Relaxed structures from a DFT study of an adlayer of N(CH3)2 on Si-terminated NbSi2(10-12)

They can include metastable forms and reference structures, such as a clean host or a free molecule. Learned potentials proposed many of the starting structures, and made any amorphous part.

A slab (C10H30N5Nb27Si60), relaxed in rev-vdW-DF2 with the first 45 atoms held:
132
Lattice="14.3393 0 0 -4.658 10.7008 0 0 0 25" pbc="T T F"
Si 10.837 1.617 6
Si 6.56 2.243 6.037
Si -0.275 5.184 6
Si 9.787 5.81 6.037
Si 2.952 8.751 6
Si -1.325 9.377 6.037
Si 13.782 0.504 6.487
Si 2.67 4.071 6.487
Si 5.897 7.638 6.487
Nb 8.364 0.541 6.881
Si 4.105 1.081 6.863
Nb 11.592 4.108 6.881
Si 7.332 4.648 6.863
Nb 0.479 7.674 6.881
Si 10.559 8.215 6.863
Nb 0.284 2.986 7.313
Nb 3.511 6.553 7.313
Nb 6.738 10.12 7.313
Nb 1.702 0.082 7.744
Nb 4.929 3.648 7.744
Nb 8.156 7.215 7.744
Si 9.119 3.031 7.763
Si -1.993 6.598 7.763
Si 1.234 10.165 7.763
Si 12.238 1.901 8.138
Si 1.126 5.468 8.138
Si 4.353 9.035 8.138
Si 6.803 2.023 8.588
Si 2.526 2.649 8.626
Si 10.03 5.59 8.588
Si 5.753 6.216 8.626
Si -1.082 9.157 8.588
Si 8.981 9.783 8.626
Si 9.748 0.911 9.076
Si -1.364 4.478 9.076
Si 1.863 8.045 9.076
Nb 4.331 0.947 9.47
Si 0.071 1.487 9.451
Nb 7.558 4.514 9.47
Si 3.298 5.054 9.451
Nb 10.785 8.081 9.47
Si 6.525 8.621 9.451
Nb 10.589 3.393 9.901
Nb -0.523 6.96 9.901
Nb 2.704 10.526 9.901
Nb 12.004 0.505 10.301
Si 5.079 3.42 10.298
Nb 0.89 4.063 10.309
Si 8.322 7.01 10.312
Nb 4.117 7.63 10.298
Si -2.801 10.557 10.307
Si 8.227 2.286 10.715
Si 11.445 5.851 10.73
Si 0.332 9.425 10.715
Si 1.722 6.616 11.143
Si 4.937 10.18 11.135
Si 2.716 2.446 11.229
Si 12.835 3.062 11.204
Si 9.177 9.578 11.212
Si 5.933 6.034 11.291
Si 5.707 1.329 11.725
Si -2.17 8.463 11.725
Si 8.979 4.888 11.754
Nb 0.318 1.375 12.009
Nb 3.554 4.947 12.017
Nb 6.781 8.541 11.984
Si 10.399 1.889 12.185
Si -0.697 5.455 12.201
Si 2.532 9.026 12.19
Nb 3.329 0.228 12.388
Nb 6.557 3.774 12.354
Nb 9.803 7.362 12.382
Si 12.234 0.318 12.893
Nb 7.951 0.834 12.889
Si 1.119 3.81 12.947
Nb 11.223 4.354 12.912
Si 4.368 7.434 12.923
Nb 0.075 7.974 12.888
Si 4.139 2.672 13.178
Si -3.758 9.784 13.161
Si 7.373 6.309 13.283
Si 1.816 6.199 13.52
Si 5.136 9.862 13.521
Si 8.796 3.229 13.585
Si -2.29 6.768 13.596
Si 0.926 10.339 13.577
Si 12.97 2.524 13.829
N 6.697 0.319 14.874
N 9.933 3.827 14.902
N -1.188 7.562 14.855
N 6.923 6.375 14.98
H -2.086 9.488 15.03
H 5.786 2.218 15.125
H 6.081 4.451 15.079
H 10.474 1.782 15.216
H -0.314 5.671 15.248
H 9.39 5.866 15.169
H 7.775 8.281 15.247
H 2.821 9.056 15.174
H 13.569 0.012 15.264
N 13.411 2.103 15.484
C 6.244 1.429 15.731
C 6.113 5.387 15.659
C -1.66 8.702 15.664
C 10.262 2.691 15.795
C 9.664 4.992 15.764
H 5.064 5.73 15.783
C -0.609 6.577 15.79
C 7.111 7.577 15.77
C 2.575 9.955 15.755
C 13.867 0.811 15.956
H 6.145 8.095 15.96
H 0.633 0.771 16.063
H -1.184 4.07 16.148
H -0.805 9.131 16.214
H 7.109 1.855 16.269
H 10.582 5.228 16.332
H 0.286 7.005 16.272
H 3.488 10.317 16.256
H 11.144 2.937 16.401
C -0.631 3.164 16.423
H 0.452 3.413 16.447
H -2.428 8.375 16.391
H 5.501 1.075 16.471
H 9.412 2.489 16.475
H 8.854 4.771 16.485
H 1.826 9.685 16.525
H -1.345 6.312 16.573
H 6.521 5.163 16.665
H 7.558 7.329 16.753
H 13.421 0.592 16.946
H -0.93 2.873 17.448

A slab (C10H30N5Nb27Si60), relaxed in rev-vdW-DF2 with the first 45 atoms held:
132
Lattice="14.3393 0 0 -4.658 10.7008 0 0 0 25" pbc="T T F"
Si 10.837 1.617 6
Si 6.56 2.243 6.037
Si -0.275 5.184 6
Si 9.787 5.81 6.037
Si 2.952 8.751 6
Si -1.325 9.377 6.037
Si 13.782 0.504 6.487
Si 2.67 4.071 6.487
Si 5.897 7.638 6.487
Nb 8.364 0.541 6.881
Si 4.105 1.081 6.863
Nb 11.592 4.108 6.881
Si 7.332 4.648 6.863
Nb 0.479 7.674 6.881
Si 10.559 8.215 6.863
Nb 0.284 2.986 7.313
Nb 3.511 6.553 7.313
Nb 6.738 10.12 7.313
Nb 1.702 0.082 7.744
Nb 4.929 3.648 7.744
Nb 8.156 7.215 7.744
Si 9.119 3.031 7.763
Si -1.993 6.598 7.763
Si 1.234 10.165 7.763
Si 12.238 1.901 8.138
Si 1.126 5.468 8.138
Si 4.353 9.035 8.138
Si 6.803 2.023 8.588
Si 2.526 2.649 8.626
Si 10.03 5.59 8.588
Si 5.753 6.216 8.626
Si -1.082 9.157 8.588
Si 8.981 9.783 8.626
Si 9.748 0.911 9.076
Si -1.364 4.478 9.076
Si 1.863 8.045 9.076
Nb 4.331 0.947 9.47
Si 0.071 1.487 9.451
Nb 7.558 4.514 9.47
Si 3.298 5.054 9.451
Nb 10.785 8.081 9.47
Si 6.525 8.621 9.451
Nb 10.589 3.393 9.901
Nb -0.523 6.96 9.901
Nb 2.704 10.526 9.901
Si 5.085 3.436 10.309
Nb 0.894 4.063 10.315
Si 8.323 6.986 10.311
Nb 4.111 7.627 10.306
Si -2.805 10.551 10.302
Nb 12.002 0.532 10.384
Si 8.186 2.291 10.71
Si 11.438 5.857 10.721
Si 0.343 9.415 10.72
Si 12.881 3.099 11.127
Si 1.709 6.612 11.138
Si 9.209 9.561 11.14
Si 5.963 6.013 11.199
Si 4.968 10.198 11.168
Si 2.705 2.452 11.287
Si 5.726 1.316 11.739
Si 8.938 4.913 11.742
Si -2.149 8.418 11.703
Nb 0.327 1.336 12.031
Nb 3.559 4.968 11.983
Nb 6.792 8.505 12.039
Si 10.291 1.89 12.1
Si -0.7 5.43 12.198
Si 2.526 9.021 12.179
Nb 3.335 0.193 12.367
Nb 6.56 3.794 12.379
Nb 9.775 7.373 12.414
Nb 7.95 0.806 12.907
Nb 11.169 4.361 12.864
Si 4.362 7.375 12.931
Nb 0.073 7.95 12.901
Si 1.148 3.804 12.96
Si 12.473 2.044 13.188
Si 7.301 6.2 13.201
Si -3.651 9.778 13.164
Si 4.139 2.725 13.295
Si 1.852 6.206 13.511
Si 5.021 9.719 13.518
Si 8.186 10.227 13.512
Si 8.795 3.205 13.58
Si -2.315 6.727 13.579
Si 0.906 10.332 13.604
N 6.744 0.264 14.885
N 9.931 3.878 14.865
N -1.186 7.393 14.877
N 3.724 2.835 14.998
H 2.767 0.965 15.125
H 9.105 5.829 15.079
H 2.713 8.937 15.145
H 10.623 1.888 15.23
H 6.104 2.266 15.213
H 4.638 4.72 15.222
H -0.433 5.416 15.165
H -2.05 9.313 15.151
N 8.134 10.325 15.279
H -0.291 1.307 15.441
H 6.939 8.597 15.443
C 2.907 1.882 15.718
C 9.512 5.021 15.699
C -1.617 8.501 15.747
C 2.559 9.849 15.737
C 6.454 1.401 15.78
C 10.466 2.833 15.768
C 3.969 4.04 15.768
C -0.666 6.315 15.751
H 1.9 2.298 15.93
C 13.692 0.462 16.048
H 3.022 4.584 15.978
C 7.618 9.21 16.052
H 11.429 3.165 16.193
H 10.388 5.413 16.245
H 3.513 10.132 16.213
H 7.382 1.677 16.309
H 0.252 6.66 16.255
H -0.745 8.897 16.296
H 8.742 4.711 16.431
H 8.439 8.55 16.408
H -4.418 10.594 16.398
H 5.691 1.124 16.532
H -1.419 6.051 16.519
H -2.373 8.155 16.48
H 1.814 9.633 16.527
H 9.754 2.649 16.596
H 3.372 1.611 16.688
H 4.434 3.789 16.742
H 13.177 0.866 16.94
H 7.068 9.575 16.939

A slab (C10H30N5Nb27Si60), relaxed in rev-vdW-DF2 with the first 45 atoms held:
132
Lattice="14.3393 0 0 -4.658 10.7008 0 0 0 25" pbc="T T F"
Si 10.837 1.617 6
Si 6.56 2.243 6.037
Si -0.275 5.184 6
Si 9.787 5.81 6.037
Si 2.952 8.751 6
Si -1.325 9.377 6.037
Si 13.782 0.504 6.487
Si 2.67 4.071 6.487
Si 5.897 7.638 6.487
Nb 8.364 0.541 6.881
Si 4.105 1.081 6.863
Nb 11.592 4.108 6.881
Si 7.332 4.648 6.863
Nb 0.479 7.674 6.881
Si 10.559 8.215 6.863
Nb 0.284 2.986 7.313
Nb 3.511 6.553 7.313
Nb 6.738 10.12 7.313
Nb 1.702 0.082 7.744
Nb 4.929 3.648 7.744
Nb 8.156 7.215 7.744
Si 9.119 3.031 7.763
Si -1.993 6.598 7.763
Si 1.234 10.165 7.763
Si 12.238 1.901 8.138
Si 1.126 5.468 8.138
Si 4.353 9.035 8.138
Si 6.803 2.023 8.588
Si 2.526 2.649 8.626
Si 10.03 5.59 8.588
Si 5.753 6.216 8.626
Si -1.082 9.157 8.588
Si 8.981 9.783 8.626
Si 9.748 0.911 9.076
Si -1.364 4.478 9.076
Si 1.863 8.045 9.076
Nb 4.331 0.947 9.47
Si 0.071 1.487 9.451
Nb 7.558 4.514 9.47
Si 3.298 5.054 9.451
Nb 10.785 8.081 9.47
Si 6.525 8.621 9.451
Nb 10.589 3.393 9.901
Nb -0.523 6.96 9.901
Nb 2.704 10.526 9.901
Si 5.089 3.437 10.304
Nb 0.887 4.061 10.306
Si 8.319 6.983 10.295
Nb 4.112 7.632 10.303
Si -2.807 10.563 10.313
Nb 12.001 0.518 10.361
Si 8.201 2.291 10.714
Si 11.445 5.851 10.717
Si 0.339 9.419 10.717
Si 1.709 6.612 11.138
Si 12.845 3.069 11.152
Si 5.953 6.006 11.192
Si 9.174 9.574 11.225
Si 4.966 10.204 11.179
Si 2.725 2.465 11.281
Si 5.721 1.317 11.749
Si 8.941 4.897 11.739
Si -2.137 8.426 11.699
Nb 0.348 1.388 11.981
Nb 3.561 4.971 11.985
Nb 6.789 8.507 12.021
Si 10.346 1.902 12.118
Si -0.702 5.439 12.199
Si 2.527 9.023 12.179
Nb 3.33 0.202 12.372
Nb 6.562 3.79 12.37
Nb 9.788 7.337 12.361
Nb 7.96 0.808 12.91
Si 1.143 3.814 12.938
Nb 11.179 4.36 12.867
Si 4.359 7.379 12.927
Nb 0.074 7.957 12.901
Si 7.324 6.202 13.161
Si -3.801 9.835 13.249
Si 4.146 2.734 13.305
Si 7.951 10.577 13.279
Si 12.577 2.221 13.407
Si 1.859 6.226 13.511
Si 5.025 9.71 13.543
Si 8.795 3.205 13.572
Si -2.326 6.739 13.573
Si 0.904 10.345 13.605
N 9.226 10.055 14.75
N 6.754 0.251 14.889
N 9.91 3.878 14.874
N -1.193 7.432 14.862
H 8.512 8.067 14.877
N 3.803 2.904 15.021
H 9.103 5.832 15.044
H 0.225 1.331 15.116
H 2.703 8.916 15.133
H -2.056 9.356 15.086
H 2.807 1.071 15.23
H 6.127 2.253 15.233
H 4.76 4.778 15.156
H -0.439 5.463 15.186
H 10.564 1.886 15.262
C 8.828 8.881 15.544
C -0.121 0.453 15.677
C 9.491 5.033 15.686
C -1.623 8.559 15.706
C 2.558 9.826 15.732
C 6.482 1.385 15.792
C 3.008 1.989 15.804
C 10.394 2.83 15.798
C 4.11 4.12 15.751
C -0.673 6.372 15.757
H 3.185 4.684 16.001
H 2.034 2.445 16.079
H 10.362 5.424 16.241
H 9.667 8.536 16.171
H -0.75 8.979 16.236
H 7.973 9.138 16.195
H 3.514 10.096 16.211
H 13.333 0.732 16.274
H 7.418 1.654 16.311
H 11.342 3.154 16.263
H 0.244 6.728 16.257
H 0.681 0.132 16.362
H 8.705 4.743 16.41
H -1.428 6.119 16.527
H -2.367 8.227 16.458
H 1.81 9.612 16.52
H 5.729 1.107 16.554
H 9.646 2.65 16.594
H 3.524 1.714 16.748
H 4.624 3.88 16.704

A slab (C12H36N6Nb27Si60), relaxed in rev-vdW-DF2 with the first 45 atoms held:
141
Lattice="14.3393 0 0 -4.658 10.7008 0 0 0 25" pbc="T T F"
Si 10.837 1.617 6
Si 6.56 2.243 6.037
Si -0.275 5.184 6
Si 9.787 5.81 6.037
Si 2.952 8.751 6
Si -1.325 9.377 6.037
Si 13.782 0.504 6.487
Si 2.67 4.071 6.487
Si 5.897 7.638 6.487
Nb 8.364 0.541 6.881
Si 4.105 1.081 6.863
Nb 11.592 4.108 6.881
Si 7.332 4.648 6.863
Nb 0.479 7.674 6.881
Si 10.559 8.215 6.863
Nb 0.284 2.986 7.313
Nb 3.511 6.553 7.313
Nb 6.738 10.12 7.313
Nb 1.702 0.082 7.744
Nb 4.929 3.648 7.744
Nb 8.156 7.215 7.744
Si 9.119 3.031 7.763
Si -1.993 6.598 7.763
Si 1.234 10.165 7.763
Si 12.238 1.901 8.138
Si 1.126 5.468 8.138
Si 4.353 9.035 8.138
Si 6.803 2.023 8.588
Si 2.526 2.649 8.626
Si 10.03 5.59 8.588
Si 5.753 6.216 8.626
Si -1.082 9.157 8.588
Si 8.981 9.783 8.626
Si 9.748 0.911 9.076
Si -1.364 4.478 9.076
Si 1.863 8.045 9.076
Nb 4.331 0.947 9.47
Si 0.071 1.487 9.451
Nb 7.558 4.514 9.47
Si 3.298 5.054 9.451
Nb 10.785 8.081 9.47
Si 6.525 8.621 9.451
Nb 10.589 3.393 9.901
Nb -0.523 6.96 9.901
Nb 2.704 10.526 9.901
Nb 12.004 0.505 10.3
Si 5.074 3.422 10.3
Nb 0.889 4.072 10.303
Si 8.318 7.014 10.308
Nb 4.117 7.631 10.298
Si -2.798 10.555 10.309
Si 8.227 2.287 10.71
Si 11.451 5.849 10.726
Si 0.332 9.419 10.729
Si 4.936 10.182 11.132
Si 2.703 2.443 11.227
Si 12.827 3.063 11.198
Si 1.726 6.627 11.202
Si 9.175 9.584 11.207
Si 5.929 6.044 11.302
Si 5.711 1.32 11.719
Si 8.981 4.894 11.744
Si -2.139 8.461 11.732
Nb 0.314 1.381 12.012
Nb 3.548 4.946 12.009
Nb 6.785 8.548 11.979
Si 10.406 1.884 12.186
Si -0.715 5.449 12.207
Si 2.528 9.022 12.199
Nb 6.554 3.782 12.348
Nb 3.331 0.227 12.39
Nb 9.807 7.366 12.369
Si 12.241 0.333 12.901
Nb 7.949 0.844 12.878
Si 1.094 3.856 12.9
Nb 11.22 4.354 12.909
Si 4.34 7.415 12.933
Nb 0.109 7.936 12.898
Si 4.153 2.671 13.143
Si -3.75 9.787 13.141
Si 7.408 6.322 13.262
Si 5.112 9.841 13.511
Si 8.795 3.233 13.562
Si -2.3 6.789 13.58
Si 0.934 10.319 13.595
Si 13.028 2.594 13.84
Si 1.833 6.059 13.833
N 6.696 0.398 14.859
N 9.924 3.785 14.902
N -1.242 7.557 14.873
N 7.02 6.398 14.969
H -2.017 9.542 14.968
H 5.7 2.264 15.06
H 6.186 4.473 15.096
H 13.91 0.154 15.239
H 10.46 1.73 15.161
H 9.418 5.825 15.221
H 7.877 8.305 15.215
H 2.944 9.214 15.219
H 2.316 3.518 15.266
H -0.469 5.641 15.352
N -0.933 2.184 15.512
N 2.279 5.618 15.489
C -1.693 8.734 15.635
C 6.191 1.508 15.684
C 6.198 5.425 15.652
H 5.15 5.772 15.733
C 7.216 7.606 15.749
C 10.197 2.609 15.763
C 9.665 4.929 15.795
C 2.634 10.106 15.776
C -0.824 6.545 15.858
H 6.254 8.127 15.944
C -0.321 0.956 15.982
C 2.635 4.298 15.972
H 3.725 4.181 16.133
H 2.056 7.593 16.14
H 0.764 1.08 16.187
H 7.032 1.985 16.215
H -1.54 4.064 16.206
H -0.85 9.113 16.241
H -2.53 8.472 16.311
H 3.521 10.541 16.267
H 5.459 1.141 16.43
H 9.301 2.37 16.368
H 11.021 2.833 16.449
H 10.575 5.127 16.387
C -0.946 3.206 16.54
H 8.84 4.704 16.497
H -1.671 6.284 16.523
C 2.498 6.65 16.481
H -0.012 6.946 16.481
H 1.901 9.816 16.554
H 6.577 5.229 16.675
H 3.575 6.83 16.678
H 7.672 7.361 16.729
H 0.072 3.564 16.786
H 13.531 0.626 16.921
H 2.138 4.105 16.942
H 2.032 6.374 17.448
H 12.95 2.814 17.476

A slab (C12H36N6Nb27Si60), relaxed in rev-vdW-DF2 with the first 45 atoms held:
141
Lattice="14.3393 0 0 -4.658 10.7008 0 0 0 25" pbc="T T F"
Si 10.837 1.617 6
Si 6.56 2.243 6.037
Si -0.275 5.184 6
Si 9.787 5.81 6.037
Si 2.952 8.751 6
Si -1.325 9.377 6.037
Si 13.782 0.504 6.487
Si 2.67 4.071 6.487
Si 5.897 7.638 6.487
Nb 8.364 0.541 6.881
Si 4.105 1.081 6.863
Nb 11.592 4.108 6.881
Si 7.332 4.648 6.863
Nb 0.479 7.674 6.881
Si 10.559 8.215 6.863
Nb 0.284 2.986 7.313
Nb 3.511 6.553 7.313
Nb 6.738 10.12 7.313
Nb 1.702 0.082 7.744
Nb 4.929 3.648 7.744
Nb 8.156 7.215 7.744
Si 9.119 3.031 7.763
Si -1.993 6.598 7.763
Si 1.234 10.165 7.763
Si 12.238 1.901 8.138
Si 1.126 5.468 8.138
Si 4.353 9.035 8.138
Si 6.803 2.023 8.588
Si 2.526 2.649 8.626
Si 10.03 5.59 8.588
Si 5.753 6.216 8.626
Si -1.082 9.157 8.588
Si 8.981 9.783 8.626
Si 9.748 0.911 9.076
Si -1.364 4.478 9.076
Si 1.863 8.045 9.076
Nb 4.331 0.947 9.47
Si 0.071 1.487 9.451
Nb 7.558 4.514 9.47
Si 3.298 5.054 9.451
Nb 10.785 8.081 9.47
Si 6.525 8.621 9.451
Nb 10.589 3.393 9.901
Nb -0.523 6.96 9.901
Nb 2.704 10.526 9.901
Nb 12.001 0.494 10.294
Si 5.081 3.421 10.298
Nb 0.89 4.068 10.296
Si 8.316 7.012 10.305
Nb 4.115 7.63 10.299
Si -2.786 10.58 10.307
Si 8.224 2.285 10.714
Si 11.453 5.852 10.712
Si 0.333 9.413 10.725
Si 12.82 3.048 11.137
Si 4.944 10.182 11.127
Si 2.724 2.442 11.216
Si 1.725 6.62 11.198
Si 5.924 6.025 11.28
Si 9.171 9.609 11.292
Si 5.713 1.322 11.731
Si 8.943 4.894 11.752
Si -2.128 8.452 11.753
Nb 0.331 1.404 11.98
Nb 3.549 4.934 12.009
Nb 6.788 8.542 11.985
Si 10.422 1.89 12.181
Si -0.712 5.451 12.176
Si 2.526 9.021 12.184
Nb 3.355 0.219 12.371
Nb 6.558 3.769 12.351
Nb 9.797 7.351 12.358
Si 12.258 0.292 12.923
Nb 7.958 0.833 12.887
Si 1.115 3.877 12.882
Nb 11.184 4.394 12.891
Si 4.32 7.391 12.929
Nb 0.12 7.903 12.908
Si 4.133 2.651 13.162
Si 7.332 6.328 13.272
Si -3.707 9.874 13.286
Si 13.012 2.701 13.52
Si 5.053 9.774 13.498
Si 8.815 3.192 13.576
Si -2.309 6.797 13.581
Si 0.94 10.307 13.586
Si 1.857 6.059 13.842
N 6.695 0.368 14.866
N 9.966 3.845 14.87
N 6.787 6.253 14.947
N -1.155 7.358 14.901
H 6.519 4.172 15.002
N -4.031 10.033 15.006
H 1.581 1.204 15.131
H 10.665 1.842 15.133
H 5.657 2.206 15.091
H 2.381 3.505 15.208
H -0.646 5.299 15.181
H 9.213 5.807 15.185
H 9.31 8.2 15.223
H 2.945 9.183 15.207
H -1.667 9.398 15.208
H 6.988 8.32 15.259
H 5.078 5.111 15.483
C 6.184 5.078 15.537
N 2.283 5.593 15.496
C 0.942 0.546 15.736
C 6.189 1.467 15.702
C 10.469 2.745 15.727
C 9.62 4.969 15.757
C -0.843 6.203 15.773
C 6.57 7.435 15.755
C -1.377 8.516 15.784
C 9.522 9.116 15.796
C 2.639 10.072 15.772
H 5.487 7.624 15.911
H 0.02 1.109 16.001
C 2.387 4.248 16.019
H 8.557 9.575 16.09
H 7.035 1.966 16.208
H 11.405 3.062 16.217
H 2.189 7.58 16.157
H 10.53 5.307 16.281
H -0.436 8.736 16.319
H 3.531 10.503 16.259
H 0.039 6.431 16.385
H 5.489 1.083 16.47
H 9.721 2.499 16.506
H 8.878 4.656 16.517
H -1.695 6.003 16.451
C 2.493 6.593 16.523
H -2.158 8.293 16.535
H 3.326 4.11 16.591
H 6.484 4.968 16.599
H 1.912 9.777 16.554
H 1.472 0.305 16.68
H 1.544 4.019 16.704
H 10.049 8.833 16.731
H 3.556 6.646 16.836
H 7.041 7.324 16.753
H 1.9 6.366 17.433

A slab (C12H36N6Nb27Si60), relaxed in rev-vdW-DF2 with the first 45 atoms held:
141
Lattice="14.3393 0 0 -4.658 10.7008 0 0 0 25" pbc="T T F"
Si 10.837 1.617 6
Si 6.56 2.243 6.037
Si -0.275 5.184 6
Si 9.787 5.81 6.037
Si 2.952 8.751 6
Si -1.325 9.377 6.037
Si 13.782 0.504 6.487
Si 2.67 4.071 6.487
Si 5.897 7.638 6.487
Nb 8.364 0.541 6.881
Si 4.105 1.081 6.863
Nb 11.592 4.108 6.881
Si 7.332 4.648 6.863
Nb 0.479 7.674 6.881
Si 10.559 8.215 6.863
Nb 0.284 2.986 7.313
Nb 3.511 6.553 7.313
Nb 6.738 10.12 7.313
Nb 1.702 0.082 7.744
Nb 4.929 3.648 7.744
Nb 8.156 7.215 7.744
Si 9.119 3.031 7.763
Si -1.993 6.598 7.763
Si 1.234 10.165 7.763
Si 12.238 1.901 8.138
Si 1.126 5.468 8.138
Si 4.353 9.035 8.138
Si 6.803 2.023 8.588
Si 2.526 2.649 8.626
Si 10.03 5.59 8.588
Si 5.753 6.216 8.626
Si -1.082 9.157 8.588
Si 8.981 9.783 8.626
Si 9.748 0.911 9.076
Si -1.364 4.478 9.076
Si 1.863 8.045 9.076
Nb 4.331 0.947 9.47
Si 0.071 1.487 9.451
Nb 7.558 4.514 9.47
Si 3.298 5.054 9.451
Nb 10.785 8.081 9.47
Si 6.525 8.621 9.451
Nb 10.589 3.393 9.901
Nb -0.523 6.96 9.901
Nb 2.704 10.526 9.901
Nb 12.001 0.494 10.294
Si 5.081 3.421 10.298
Nb 0.891 4.068 10.296
Si 8.316 7.012 10.305
Nb 4.116 7.63 10.299
Si -2.786 10.58 10.307
Si 8.225 2.285 10.714
Si 11.453 5.852 10.712
Si 0.333 9.414 10.725
Si 12.82 3.047 11.137
Si 4.944 10.182 11.127
Si 2.724 2.442 11.216
Si 1.725 6.62 11.198
Si 5.924 6.025 11.279
Si 9.171 9.609 11.293
Si 5.713 1.322 11.731
Si 8.943 4.894 11.752
Si -2.128 8.452 11.754
Nb 0.331 1.404 11.981
Nb 3.55 4.934 12.008
Nb 6.788 8.542 11.985
Si 10.423 1.89 12.181
Si -0.712 5.452 12.175
Si 2.526 9.022 12.184
Nb 3.355 0.22 12.371
Nb 6.558 3.769 12.351
Nb 9.797 7.351 12.358
Si 12.26 0.293 12.922
Nb 7.958 0.833 12.888
Si 1.114 3.88 12.881
Nb 11.185 4.394 12.891
Si 4.321 7.392 12.929
Nb 0.121 7.903 12.908
Si 4.134 2.651 13.162
Si 7.332 6.328 13.272
Si -3.707 9.873 13.287
Si 13.015 2.704 13.52
Si 5.055 9.776 13.498
Si 8.815 3.193 13.577
Si -2.307 6.797 13.583
Si 0.939 10.308 13.586
Si 1.862 6.062 13.843
N 6.694 0.368 14.865
N 9.968 3.845 14.87
N 6.788 6.255 14.947
N -1.15 7.357 14.901
H 6.518 4.174 15.005
N -4.025 10.032 15.008
H 1.585 1.205 15.129
H 10.667 1.843 15.132
H 5.659 2.208 15.092
H 2.359 3.498 15.202
H -0.638 5.298 15.179
H 9.214 5.807 15.187
H 9.32 8.197 15.232
H 2.944 9.184 15.203
H -1.665 9.396 15.213
H 6.997 8.321 15.259
H 5.076 5.115 15.481
C 6.182 5.081 15.538
N 2.295 5.588 15.494
C 0.951 0.545 15.738
C 6.189 1.468 15.702
C 10.471 2.745 15.727
C 9.623 4.97 15.758
C -0.832 6.202 15.772
C 6.575 7.438 15.755
C -1.369 8.514 15.787
C 9.533 9.114 15.803
C 2.636 10.07 15.771
H 5.493 7.633 15.909
H 0.03 1.106 16.009
C 2.377 4.24 16.014
H 8.568 9.572 16.099
H 7.036 1.963 16.209
H 11.407 3.062 16.217
H 2.255 7.576 16.156
H 10.534 5.308 16.28
H -0.426 8.736 16.316
H 3.526 10.5 16.262
H 0.052 6.431 16.379
H 5.487 1.084 16.468
H 9.723 2.499 16.506
H 8.882 4.656 16.52
H -1.68 6.002 16.454
C 2.521 6.579 16.524
H -2.145 8.289 16.542
H 1.906 9.772 16.549
H 3.315 4.088 16.587
H 6.48 4.973 16.601
H 1.488 0.304 16.677
H 1.53 4.022 16.7
H 10.065 8.835 16.735
H 7.044 7.324 16.753
H 3.581 6.597 16.851
H 1.909 6.372 17.427
